Relaxed structures from a DFT study of the reaction H2O → OH* + H* (dissociative adsorption) on bare amorphous InGaZnO4

They can include metastable forms, forms that only their symmetry keeps from distorting, and reference structures, such as a clean host or a free molecule. Many lattices were held, and may come from another functional. Learned potentials proposed many of the starting structures, and made any amorphous part.

A slab (12 Ga, 8 H, 12 In, 52 O and 12 Zn atoms), relaxed in r2SCAN+rVV10 with the first 49 atoms held:
96
Lattice="10.829 0 0 0.3179 10.7511 0 0 0 25" pbc="T T F"
H 6.159 1.301 6.038
H 9.985 6.903 6
O 6.706 1.677 6.732
H 1.831 8.44 6.737
O 10.09 6.826 6.95
O 8.868 9.608 7.05
H 6.772 5.285 7.134
O 2.513 8.651 7.381
H 3.297 10.146 7.561
Zn 3.717 7.121 7.902
Zn 6.086 3.032 8.03
O 6.423 4.947 7.963
O 2.601 5.678 8.016
In 7.698 0.346 8.124
Zn 0.766 6.134 8.088
Ga 9.493 8.29 8.071
O 3.888 10.652 8.162
O 5.386 7.717 8.442
O 4.489 2.702 9.114
O 0.259 7.92 9.051
O 1.716 3.176 9.243
Zn 1.709 9.127 9.236
Ga 4.83 9.322 9.173
O 7.258 2.042 9.269
In 2.622 1.39 9.402
H 9.552 5.044 9.396
O 10.501 5.272 9.447
O 6.345 10.305 9.376
O 8.415 7.617 9.45
In 3.377 4.463 9.578
In 6.727 6.307 9.645
O 9.246 10.389 9.787
O 0.994 0.127 9.881
O 3.435 8.629 10.243
In 5.629 1.426 10.6
O 8.09 4.944 10.619
O 4.987 5.459 10.582
Ga 10.218 0.599 10.681
O 9.913 2.411 10.734
Zn 8.079 2.971 10.749
In 10.23 7.105 10.838
In 7.68 9.351 10.783
In 0.573 3.853 10.89
O 3.678 0.929 11.12
O 2.184 5.177 11.183
Zn 4.381 7.154 11.381
O 6.287 7.765 11.385
O 6.467 2.804 11.964
Zn 2.419 8.977 11.968
O 0.601 8.47 11.895
O 6.552 0.052 12.023
O 10.431 5.533 12.206
O 8.808 8.287 12.23
Zn 5.673 4.544 12.296
O 1.511 2.453 12.415
Ga 8.696 4.982 12.43
O 9.952 0.324 12.509
Ga 2.943 1.258 12.823
O 3.24 7.315 12.941
Ga 10.231 9.284 13.042
Ga 7.081 7.49 13.115
In 2.361 5.39 13.241
O 7.141 5.643 13.175
O 9.031 3.406 13.33
O 2.91 10.231 13.302
O 4.262 4.569 13.624
In 6.474 1.209 13.675
In 10.672 2.01 13.653
O 4.399 1.676 13.906
O 5.756 8.348 14.333
Zn 3.804 8.457 14.45
O 8.286 7.772 14.607
O 1.218 4.655 14.812
O 10.722 9.622 14.765
Ga 4.718 3.278 14.869
O 1.439 1.488 14.994
O 6.572 2.912 14.959
Zn 1.885 10.381 14.997
Ga 8.326 3.371 15.08
O 7.589 10.693 15.25
O 9.446 1.946 15.433
Ga 7.083 8.985 15.437
Zn 9.184 0.108 15.836
O 2.478 8.771 15.82
O 8.902 4.934 15.91
Ga 8.731 6.78 16.058
In 1.989 3.041 16.239
Ga 10.847 5.05 16.22
Zn 0.632 8.457 16.263
O 3.941 3.323 16.471
O 10.503 6.842 16.552
O 7.643 8.048 17.078
O 10.041 9.647 17.301
O 0.574 3.853 17.42
H 8.317 8.614 17.519
H 10.263 10.055 18.144

A slab (12 Ga, 8 H, 12 In, 52 O and 12 Zn atoms), relaxed in r2SCAN+rVV10 with the first 49 atoms held:
96
Lattice="10.829 0 0 0.3179 10.7511 0 0 0 25" pbc="T T F"
H 6.159 1.301 6.038
H 9.985 6.903 6
O 6.706 1.677 6.732
H 1.831 8.44 6.737
O 10.09 6.826 6.95
O 8.868 9.608 7.05
H 6.772 5.285 7.134
O 2.513 8.651 7.381
H 3.297 10.146 7.561
Zn 3.717 7.121 7.902
Zn 6.086 3.032 8.03
O 6.423 4.947 7.963
O 2.601 5.678 8.016
In 7.698 0.346 8.124
Zn 0.766 6.134 8.088
Ga 9.493 8.29 8.071
O 3.888 10.652 8.162
O 5.386 7.717 8.442
O 4.489 2.702 9.114
O 0.259 7.92 9.051
O 1.716 3.176 9.243
Zn 1.709 9.127 9.236
Ga 4.83 9.322 9.173
O 7.258 2.042 9.269
In 2.622 1.39 9.402
H 9.552 5.044 9.396
O 10.501 5.272 9.447
O 6.345 10.305 9.376
O 8.415 7.617 9.45
In 3.377 4.463 9.578
In 6.727 6.307 9.645
O 9.246 10.389 9.787
O 0.994 0.127 9.881
O 3.435 8.629 10.243
In 5.629 1.426 10.6
O 8.09 4.944 10.619
O 4.987 5.459 10.582
Ga 10.218 0.599 10.681
O 9.913 2.411 10.734
Zn 8.079 2.971 10.749
In 10.23 7.105 10.838
In 7.68 9.351 10.783
In 0.573 3.853 10.89
O 3.678 0.929 11.12
O 2.184 5.177 11.183
Zn 4.381 7.154 11.381
O 6.287 7.765 11.385
O 6.467 2.804 11.964
Zn 2.419 8.977 11.968
O 6.557 0.065 12.004
O 0.607 8.428 11.977
O 10.432 5.523 12.2
O 8.825 8.298 12.203
Zn 5.675 4.548 12.296
O 1.507 2.467 12.435
Ga 8.694 4.986 12.432
O 9.991 0.305 12.534
Ga 2.939 1.267 12.812
O 3.24 7.314 12.927
Ga 7.119 7.494 13.111
Ga 10.219 9.271 13.093
In 2.358 5.39 13.237
O 7.137 5.642 13.166
O 9.028 3.414 13.342
O 2.897 10.245 13.301
O 4.254 4.568 13.619
In 6.449 1.207 13.666
In 10.663 2.026 13.666
O 4.379 1.68 13.909
O 5.805 8.363 14.277
Zn 3.904 8.501 14.354
O 8.352 7.772 14.563
O 1.21 4.708 14.835
Ga 4.707 3.284 14.871
O 10.712 9.589 14.868
O 1.408 1.499 15.033
O 6.556 2.916 14.956
Zn 1.892 10.403 15.014
Ga 8.302 3.398 15.085
O 7.558 10.669 15.166
O 9.426 1.967 15.444
Ga 7.102 8.941 15.467
O 2.558 8.749 15.709
Zn 9.1 0.127 15.768
O 8.862 4.971 15.917
Zn 0.85 8.086 15.86
Ga 8.664 6.841 16.123
Ga 10.777 5.039 16.217
In 1.97 3.074 16.256
O 3.924 3.329 16.472
O 10.499 6.857 16.536
O 7.649 8.097 17.044
O 0.525 3.854 17.418
H 8.685 9.154 17.502
O 9.393 9.91 17.551
H 9.217 10.431 18.343

A slab (12 Ga, 8 H, 12 In, 52 O and 12 Zn atoms), relaxed in r2SCAN+rVV10 with the first 49 atoms held:
96
Lattice="10.829 0 0 0.3179 10.7511 0 0 0 25" pbc="T T F"
H 6.159 1.301 6.038
H 9.985 6.903 6
O 6.706 1.677 6.732
H 1.831 8.44 6.737
O 10.09 6.826 6.95
O 8.868 9.608 7.05
H 6.772 5.285 7.134
O 2.513 8.651 7.381
H 3.297 10.146 7.561
Zn 3.717 7.121 7.902
Zn 6.086 3.032 8.03
O 6.423 4.947 7.963
O 2.601 5.678 8.016
In 7.698 0.346 8.124
Zn 0.766 6.134 8.088
Ga 9.493 8.29 8.071
O 3.888 10.652 8.162
O 5.386 7.717 8.442
O 4.489 2.702 9.114
O 0.259 7.92 9.051
O 1.716 3.176 9.243
Zn 1.709 9.127 9.236
Ga 4.83 9.322 9.173
O 7.258 2.042 9.269
In 2.622 1.39 9.402
H 9.552 5.044 9.396
O 10.501 5.272 9.447
O 6.345 10.305 9.376
O 8.415 7.617 9.45
In 3.377 4.463 9.578
In 6.727 6.307 9.645
O 9.246 10.389 9.787
O 0.994 0.127 9.881
O 3.435 8.629 10.243
In 5.629 1.426 10.6
O 8.09 4.944 10.619
O 4.987 5.459 10.582
Ga 10.218 0.599 10.681
O 9.913 2.411 10.734
Zn 8.079 2.971 10.749
In 10.23 7.105 10.838
In 7.68 9.351 10.783
In 0.573 3.853 10.89
O 3.678 0.929 11.12
O 2.184 5.177 11.183
Zn 4.381 7.154 11.381
O 6.287 7.765 11.385
O 6.467 2.804 11.964
Zn 2.419 8.977 11.968
O 6.538 0.052 12.024
O 0.602 8.404 11.968
O 10.444 5.526 12.203
O 8.82 8.289 12.204
Zn 5.71 4.566 12.257
Ga 8.709 4.985 12.434
O 9.926 0.305 12.534
O 1.502 2.628 12.519
Ga 2.875 1.335 12.764
O 3.206 7.286 12.93
Ga 7.118 7.521 13.118
Ga 10.233 9.258 13.069
O 2.467 10.456 13.124
In 2.289 5.357 13.215
O 7.164 5.657 13.186
O 9.047 3.397 13.316
O 4.228 4.558 13.508
In 6.321 1.118 13.709
In 10.683 1.98 13.687
O 4.277 1.669 13.956
O 5.726 8.36 14.181
O 8.331 7.861 14.602
Zn 3.93 7.781 14.694
Ga 4.688 3.328 14.789
O 6.506 2.855 14.939
O 1.178 4.784 14.873
O 10.637 9.585 14.875
Ga 8.262 3.341 15.02
Zn 1.989 10.369 14.986
O 1.378 1.482 15.144
O 7.359 10.59 15.321
Zn 8.93 0.049 15.421
O 9.34 1.876 15.387
Ga 6.913 8.819 15.521
O 2.45 8.65 15.625
Zn 0.728 8.044 15.829
O 8.82 4.892 15.869
O 4.502 6.426 16.143
Ga 8.477 6.734 16.077
In 1.95 3.138 16.23
Ga 10.71 5.067 16.246
O 3.879 3.711 16.348
H 4.241 5.485 16.316
O 10.321 6.87 16.541
H 5.366 6.624 16.564
O 7.058 7.578 16.891
O 0.521 3.899 17.432

A slab (12 Ga, 8 H, 12 In, 52 O and 12 Zn atoms), relaxed in r2SCAN+rVV10 with the first 49 atoms held:
96
Lattice="10.829 0 0 0.3179 10.7511 0 0 0 25" pbc="T T F"
H 6.159 1.301 6.038
H 9.985 6.903 6
O 6.706 1.677 6.732
H 1.831 8.44 6.737
O 10.09 6.826 6.95
O 8.868 9.608 7.05
H 6.772 5.285 7.134
O 2.513 8.651 7.381
H 3.297 10.146 7.561
Zn 3.717 7.121 7.902
Zn 6.086 3.032 8.03
O 6.423 4.947 7.963
O 2.601 5.678 8.016
In 7.698 0.346 8.124
Zn 0.766 6.134 8.088
Ga 9.493 8.29 8.071
O 3.888 10.652 8.162
O 5.386 7.717 8.442
O 4.489 2.702 9.114
O 0.259 7.92 9.051
O 1.716 3.176 9.243
Zn 1.709 9.127 9.236
Ga 4.83 9.322 9.173
O 7.258 2.042 9.269
In 2.622 1.39 9.402
H 9.552 5.044 9.396
O 10.501 5.272 9.447
O 6.345 10.305 9.376
O 8.415 7.617 9.45
In 3.377 4.463 9.578
In 6.727 6.307 9.645
O 9.246 10.389 9.787
O 0.994 0.127 9.881
O 3.435 8.629 10.243
In 5.629 1.426 10.6
O 8.09 4.944 10.619
O 4.987 5.459 10.582
Ga 10.218 0.599 10.681
O 9.913 2.411 10.734
Zn 8.079 2.971 10.749
In 10.23 7.105 10.838
In 7.68 9.351 10.783
In 0.573 3.853 10.89
O 3.678 0.929 11.12
O 2.184 5.177 11.183
Zn 4.381 7.154 11.381
O 6.287 7.765 11.385
O 6.467 2.804 11.964
Zn 2.419 8.977 11.968
O 0.597 8.449 11.939
O 6.541 0.06 12.015
O 10.424 5.493 12.204
O 8.819 8.264 12.18
Zn 5.675 4.553 12.294
O 1.493 2.468 12.431
Ga 8.687 4.971 12.44
O 9.893 0.305 12.502
Ga 2.924 1.268 12.787
O 3.255 7.349 12.938
Ga 7.097 7.52 13.149
Ga 10.185 9.244 13.078
In 2.36 5.454 13.227
O 7.144 5.646 13.183
O 2.84 10.28 13.28
O 9.006 3.368 13.403
In 10.612 1.977 13.588
O 4.243 4.585 13.607
In 6.409 1.174 13.692
O 4.34 1.686 13.92
O 5.761 8.437 14.274
Zn 3.841 8.458 14.486
O 8.339 7.867 14.571
O 1.238 4.779 14.826
O 10.692 9.676 14.769
Ga 4.658 3.301 14.861
O 1.199 1.485 15.047
O 6.5 2.912 14.965
Zn 1.823 10.376 14.961
Ga 8.191 3.508 15.096
O 7.591 10.715 15.233
Ga 7.05 8.979 15.519
O 9.31 2.069 15.717
O 8.804 5.074 15.81
O 2.465 8.773 15.772
Zn 9.109 0.027 15.92
Ga 10.721 5.139 16.092
In 1.902 3.084 16.153
Ga 8.611 6.941 16.177
Zn 0.632 8.487 16.314
H 9.974 2.499 16.352
O 3.833 3.346 16.448
O 10.448 6.884 16.592
O 7.426 8.021 17.039
O 0.174 3.628 17.069
O 10.422 9.899 17.325
H 9.971 9.654 18.138

A slab (12 Ga, 8 H, 12 In, 52 O and 12 Zn atoms), relaxed in r2SCAN+rVV10 with the first 49 atoms held:
96
Lattice="10.829 0 0 0.3179 10.7511 0 0 0 25" pbc="T T F"
H 6.159 1.301 6.038
H 9.985 6.903 6
O 6.706 1.677 6.732
H 1.831 8.44 6.737
O 10.09 6.826 6.95
O 8.868 9.608 7.05
H 6.772 5.285 7.134
O 2.513 8.651 7.381
H 3.297 10.146 7.561
Zn 3.717 7.121 7.902
Zn 6.086 3.032 8.03
O 6.423 4.947 7.963
O 2.601 5.678 8.016
In 7.698 0.346 8.124
Zn 0.766 6.134 8.088
Ga 9.493 8.29 8.071
O 3.888 10.652 8.162
O 5.386 7.717 8.442
O 4.489 2.702 9.114
O 0.259 7.92 9.051
O 1.716 3.176 9.243
Zn 1.709 9.127 9.236
Ga 4.83 9.322 9.173
O 7.258 2.042 9.269
In 2.622 1.39 9.402
H 9.552 5.044 9.396
O 10.501 5.272 9.447
O 6.345 10.305 9.376
O 8.415 7.617 9.45
In 3.377 4.463 9.578
In 6.727 6.307 9.645
O 9.246 10.389 9.787
O 0.994 0.127 9.881
O 3.435 8.629 10.243
In 5.629 1.426 10.6
O 8.09 4.944 10.619
O 4.987 5.459 10.582
Ga 10.218 0.599 10.681
O 9.913 2.411 10.734
Zn 8.079 2.971 10.749
In 10.23 7.105 10.838
In 7.68 9.351 10.783
In 0.573 3.853 10.89
O 3.678 0.929 11.12
O 2.184 5.177 11.183
Zn 4.381 7.154 11.381
O 6.287 7.765 11.385
O 6.467 2.804 11.964
Zn 2.419 8.977 11.968
O 0.573 8.475 11.919
O 6.602 0.098 11.971
O 10.429 5.549 12.21
Zn 5.713 4.575 12.3
O 1.523 2.506 12.426
Ga 8.687 5.015 12.438
O 8.76 8.312 12.377
O 10.001 0.335 12.547
Ga 2.916 1.269 12.8
O 3.187 7.304 12.903
Ga 10.23 9.303 13.068
In 2.368 5.363 13.231
O 7.163 5.715 13.194
Ga 7.075 7.579 13.201
O 9.01 3.398 13.276
O 2.792 10.281 13.286
In 6.379 1.231 13.623
O 4.285 4.609 13.617
In 10.702 2.088 13.659
O 4.332 1.711 13.907
O 5.686 8.593 14.023
Zn 3.84 8.464 14.364
O 1.206 4.62 14.784
O 6.529 2.925 14.925
Ga 4.692 3.316 14.872
O 10.64 9.548 14.877
Ga 8.28 3.34 15.022
O 7.956 7.835 14.993
Zn 1.885 10.408 15.05
O 1.395 1.494 15.055
O 7.466 10.706 15.111
Zn 8.993 0.104 15.384
O 9.422 1.929 15.391
Ga 6.658 9.11 15.54
O 2.471 8.712 15.661
O 8.909 4.874 15.793
Zn 0.8 8.01 15.818
Ga 10.78 4.993 16.151
Ga 8.551 6.664 16.243
In 1.983 3.043 16.301
O 3.924 3.374 16.473
O 10.438 6.803 16.457
O 5.725 9.009 17.052
O 0.526 3.862 17.408
H 6.091 8.286 17.585
O 7.596 6.957 17.738
H 7.866 6.426 18.494

A slab (12 Ga, 8 H, 12 In, 52 O and 12 Zn atoms), relaxed in r2SCAN+rVV10 with the first 49 atoms held:
96
Lattice="10.829 0 0 0.3179 10.7511 0 0 0 25" pbc="T T F"
H 6.159 1.301 6.038
H 9.985 6.903 6
O 6.706 1.677 6.732
H 1.831 8.44 6.737
O 10.09 6.826 6.95
O 8.868 9.608 7.05
H 6.772 5.285 7.134
O 2.513 8.651 7.381
H 3.297 10.146 7.561
Zn 3.717 7.121 7.902
Zn 6.086 3.032 8.03
O 6.423 4.947 7.963
O 2.601 5.678 8.016
In 7.698 0.346 8.124
Zn 0.766 6.134 8.088
Ga 9.493 8.29 8.071
O 3.888 10.652 8.162
O 5.386 7.717 8.442
O 4.489 2.702 9.114
O 0.259 7.92 9.051
O 1.716 3.176 9.243
Zn 1.709 9.127 9.236
Ga 4.83 9.322 9.173
O 7.258 2.042 9.269
In 2.622 1.39 9.402
H 9.552 5.044 9.396
O 10.501 5.272 9.447
O 6.345 10.305 9.376
O 8.415 7.617 9.45
In 3.377 4.463 9.578
In 6.727 6.307 9.645
O 9.246 10.389 9.787
O 0.994 0.127 9.881
O 3.435 8.629 10.243
In 5.629 1.426 10.6
O 8.09 4.944 10.619
O 4.987 5.459 10.582
Ga 10.218 0.599 10.681
O 9.913 2.411 10.734
Zn 8.079 2.971 10.749
In 10.23 7.105 10.838
In 7.68 9.351 10.783
In 0.573 3.853 10.89
O 3.678 0.929 11.12
O 2.184 5.177 11.183
Zn 4.381 7.154 11.381
O 6.287 7.765 11.385
O 6.467 2.804 11.964
Zn 2.419 8.977 11.968
O 6.567 0.063 12.014
O 0.62 8.398 12
O 1.51 2.419 12.22
O 10.428 5.523 12.212
O 8.836 8.296 12.184
Zn 5.71 4.559 12.278
Ga 8.692 4.994 12.421
O 9.957 0.277 12.545
Ga 2.884 1.227 12.862
O 3.261 7.298 12.927
Ga 7.158 7.518 13.118
Ga 10.235 9.231 13.112
In 2.433 5.376 13.219
O 7.163 5.658 13.186
O 9.005 3.379 13.292
O 3 10.162 13.334
In 10.694 2.078 13.503
O 4.321 4.587 13.623
In 6.38 1.161 13.684
O 4.357 1.693 13.95
O 5.889 8.413 14.269
Zn 3.973 8.534 14.299
O 8.466 7.787 14.547
O 1.549 1.473 14.588
O 1.263 4.504 14.704
Ga 4.711 3.313 14.888
O 10.75 9.571 14.902
O 6.561 2.862 14.994
Ga 8.3 3.354 15.029
Zn 2.041 10.422 15.24
O 7.598 10.647 15.215
Zn 9.155 0.171 15.425
O 9.553 2.019 15.46
Ga 7.179 8.879 15.532
O 2.646 8.646 15.701
O 8.94 4.908 15.83
Zn 0.938 8.025 15.79
Ga 10.844 4.97 15.924
Ga 8.727 6.794 16.1
In 2.066 2.588 16.256
O 10.61 6.738 16.428
O 3.856 3.425 16.456
O 7.588 7.878 17.018
O 1.687 0.672 17.08
H 10.534 3 17.197
O 0.437 3.64 17.196
H 2.196 0.335 17.824

A slab (12 Ga, 8 H, 12 In, 52 O and 12 Zn atoms), relaxed in r2SCAN+rVV10 with the first 49 atoms held:
96
Lattice="10.829 0 0 0.3179 10.7511 0 0 0 25" pbc="T T F"
H 6.159 1.301 6.038
H 9.985 6.903 6
O 6.706 1.677 6.732
H 1.832 8.44 6.737
O 10.09 6.826 6.95
O 8.868 9.608 7.05
H 6.772 5.285 7.134
O 2.513 8.651 7.381
H 3.297 10.146 7.561
Zn 3.717 7.121 7.902
Zn 6.086 3.032 8.03
O 6.423 4.947 7.963
O 2.601 5.678 8.016
In 7.698 0.346 8.124
Zn 0.766 6.134 8.088
Ga 9.493 8.29 8.071
O 3.888 10.652 8.162
O 5.386 7.717 8.442
O 4.489 2.702 9.114
O 0.259 7.92 9.051
O 1.716 3.176 9.243
Zn 1.709 9.127 9.236
Ga 4.83 9.322 9.173
O 7.258 2.042 9.269
In 2.622 1.39 9.402
H 9.552 5.044 9.396
O 10.501 5.272 9.447
O 8.415 7.617 9.45
O 6.345 10.305 9.376
In 3.377 4.463 9.578
In 6.727 6.307 9.645
O 9.246 10.39 9.787
O 0.994 0.127 9.881
O 3.435 8.628 10.243
In 5.629 1.426 10.6
O 8.09 4.944 10.619
O 4.987 5.459 10.582
Ga 10.218 0.599 10.681
O 9.913 2.411 10.734
Zn 8.079 2.971 10.749
In 10.23 7.105 10.838
In 7.68 9.351 10.783
In 0.573 3.853 10.89
O 3.678 0.929 11.12
O 2.184 5.177 11.183
Zn 4.381 7.154 11.381
O 6.286 7.765 11.385
O 6.467 2.804 11.964
Zn 2.419 8.978 11.968
O 0.612 8.451 11.934
O 6.563 0.06 12.016
O 10.437 5.528 12.198
O 8.826 8.287 12.193
Zn 5.698 4.556 12.297
O 1.514 2.427 12.386
Ga 8.695 4.998 12.431
O 9.976 0.303 12.517
Ga 2.962 1.276 12.834
O 3.25 7.335 12.952
Ga 7.156 7.531 13.139
Ga 10.21 9.261 13.061
In 2.371 5.398 13.24
O 7.15 5.674 13.176
O 9.017 3.403 13.299
O 2.965 10.2 13.342
In 10.666 2.034 13.628
O 4.259 4.545 13.606
In 6.502 1.173 13.696
O 4.42 1.645 13.914
Zn 3.987 8.626 14.222
O 5.866 8.459 14.272
O 8.422 7.81 14.59
O 1.212 4.701 14.809
O 10.795 9.638 14.762
O 1.493 1.523 14.939
Ga 4.728 3.264 14.862
Zn 1.786 10.413 14.913
O 6.577 2.895 14.955
Ga 8.324 3.388 15.06
O 7.634 10.675 15.262
O 9.47 1.977 15.406
Ga 7.16 8.937 15.546
O 2.507 8.771 15.826
Zn 9.153 0.176 15.913
O 8.888 4.949 15.861
In 1.972 3.083 16.23
Ga 10.795 5.08 16.2
Ga 8.586 6.785 16.159
Zn 0.37 8.493 16.299
O 3.932 3.31 16.454
O 10.425 6.841 16.626
H 2.971 8.878 16.666
O 7.411 7.883 17.025
O 10.407 9.972 17.326
O 0.547 3.879 17.391
H 9.924 9.747 18.127
